Relaxed crystal structures

Ni5Ge2 (P63cm), relaxed in r2SCAN:
{"group": "P6_3cm", "cell": {"a": 6.738, "c": 12.265}, "sites": [["Ni", "2a", 0, 0, 0], ["Ni", "4b", "1/3", "2/3", 0.1438], ["Ni", "6c", 0.2741, 0, 0.173], ["Ni", "6c", 0.3081, 0, 0.3786], ["Ni", "6c", 0.3694, 0, 0.9769], ["Ni", "6c", 0.3724, 0, 0.7667], ["Ge", "2a", 0, 0, 0.2961], ["Ge", "4b", "1/3", "2/3", 0.3515], ["Ge", "6c", 0.3296, 0, 0.5717]]}

Ni5Ge2 (P63cm), relaxed in PBEsol:
{"group": "P6_3cm", "cell": {"a": 6.726, "c": 12.203}, "sites": [["Ni", "2a", 0, 0, 0], ["Ni", "4b", "1/3", "2/3", 0.1428], ["Ni", "6c", 0.2761, 0, 0.1729], ["Ni", "6c", 0.3072, 0, 0.3781], ["Ni", "6c", 0.3694, 0, 0.9765], ["Ni", "6c", 0.373, 0, 0.7666], ["Ge", "2a", 0, 0, 0.2944], ["Ge", "4b", "1/3", "2/3", 0.3534], ["Ge", "6c", 0.3291, 0, 0.5715]]}
